Relaxed structures from a DFT study of CH2CHCH2O adsorbed on Rh(111) precovered with 5.7 CO per nm²

They can include metastable forms and reference structures, such as a clean host or a free molecule. Learned potentials proposed many of the starting structures, and made any amorphous part.

A slab (C12H5O10Rh100), relaxed in rev-vdW-DF2 with the first 50 atoms held:
127
Lattice="13.4753 0 0 -6.7377 11.67 0 0 0 22.5" pbc="T T F"
Rh 0 1.556 6
Rh 2.695 1.556 6
Rh 5.39 1.556 6
Rh 8.085 1.556 6
Rh 10.78 1.556 6
Rh -1.347 3.89 6
Rh 1.348 3.89 6
Rh 4.043 3.89 6
Rh 6.738 3.89 6
Rh 9.433 3.89 6
Rh -2.695 6.224 6
Rh 0 6.224 6
Rh 2.695 6.224 6
Rh 5.39 6.224 6
Rh 8.085 6.224 6
Rh -4.043 8.558 6
Rh -1.347 8.558 6
Rh 1.348 8.558 6
Rh 4.043 8.558 6
Rh 6.738 8.558 6
Rh -5.39 10.892 6
Rh -2.695 10.892 6
Rh 0 10.892 6
Rh 2.695 10.892 6
Rh 5.39 10.892 6
Rh 1.348 0.778 8.2
Rh 4.043 0.778 8.2
Rh 6.738 0.778 8.2
Rh 9.433 0.778 8.2
Rh 12.128 0.778 8.2
Rh 0 3.112 8.2
Rh 2.695 3.112 8.2
Rh 5.39 3.112 8.2
Rh 8.085 3.112 8.2
Rh 10.78 3.112 8.2
Rh -1.347 5.446 8.2
Rh 1.348 5.446 8.2
Rh 4.043 5.446 8.2
Rh 6.738 5.446 8.2
Rh 9.433 5.446 8.2
Rh -2.695 7.78 8.2
Rh 0 7.78 8.2
Rh 2.695 7.78 8.2
Rh 5.39 7.78 8.2
Rh 8.085 7.78 8.2
Rh -4.043 10.114 8.2
Rh -1.347 10.114 8.2
Rh 1.348 10.114 8.2
Rh 4.043 10.114 8.2
Rh 6.738 10.114 8.2
Rh 2.692 4.664 10.342
Rh 5.393 9.341 10.348
Rh 8.095 0.003 10.402
Rh 10.779 0.012 10.352
Rh 1.342 2.322 10.365
Rh 4.048 2.334 10.36
Rh 6.747 2.328 10.38
Rh 9.428 2.333 10.35
Rh 12.122 2.336 10.356
Rh -2.696 4.675 10.361
Rh -0.001 4.667 10.367
Rh 5.39 4.668 10.387
Rh 8.085 4.672 10.354
Rh -1.346 7.002 10.353
Rh 1.352 6.997 10.366
Rh 4.053 6.997 10.378
Rh 6.736 7.006 10.356
Rh 9.428 7.006 10.369
Rh -5.386 9.33 10.367
Rh -2.685 9.339 10.374
Rh -0.016 9.337 10.368
Rh 2.689 9.336 10.368
Rh -4.041 11.667 10.367
Rh -1.346 11.665 10.362
Rh 6.719 11.655 10.4
Rh -0.028 1.537 12.58
Rh 2.654 1.561 12.601
Rh 5.38 1.558 12.643
Rh 8.146 1.567 12.615
Rh 10.775 1.604 12.588
Rh -1.352 3.862 12.586
Rh 1.373 3.896 12.59
Rh 4.013 3.876 12.589
Rh 6.727 3.867 12.594
Rh 9.427 3.895 12.566
Rh -2.72 6.235 12.591
Rh -0.019 6.216 12.586
Rh 2.712 6.206 12.586
Rh 8.076 6.202 12.587
Rh 4.051 8.527 12.556
Rh -4.047 8.581 12.598
Rh 1.341 8.552 12.596
Rh 6.725 8.558 12.573
Rh -2.674 10.893 12.587
Rh 0.041 10.878 12.579
Rh 2.696 10.911 12.577
Rh 5.317 10.899 12.565
Rh 5.42 6.227 12.693
Rh -1.351 8.525 12.665
Rh -5.406 10.9 12.656
C 5.396 0 13.99
C 1.327 0.805 14.031
C 5.444 3.064 14.031
C -0.005 4.655 13.951
C 9.441 5.435 13.984
C 2.604 7.736 13.983
C 8.076 9.327 14.005
O 4.031 10.733 14.193
C 5.641 6.376 14.523
C -1.35 8.295 14.504
C 8.806 1.556 14.647
C 10.272 1.442 14.672
H 8.406 2.51 15.019
H 8.254 0.692 15.05
H 10.79 2.315 15.097
O -0.018 4.649 15.139
C 10.844 0.127 15.17
O 1.289 0.907 15.21
O 5.425 3.18 15.208
O 9.433 5.403 15.17
O 2.667 7.775 15.164
O 8.046 9.209 15.183
O -1.29 11.551 15.169
H 11.901 0.237 15.46
O -1.347 8.164 15.647
O 5.774 6.464 15.662
H 3.537 11.438 16.049
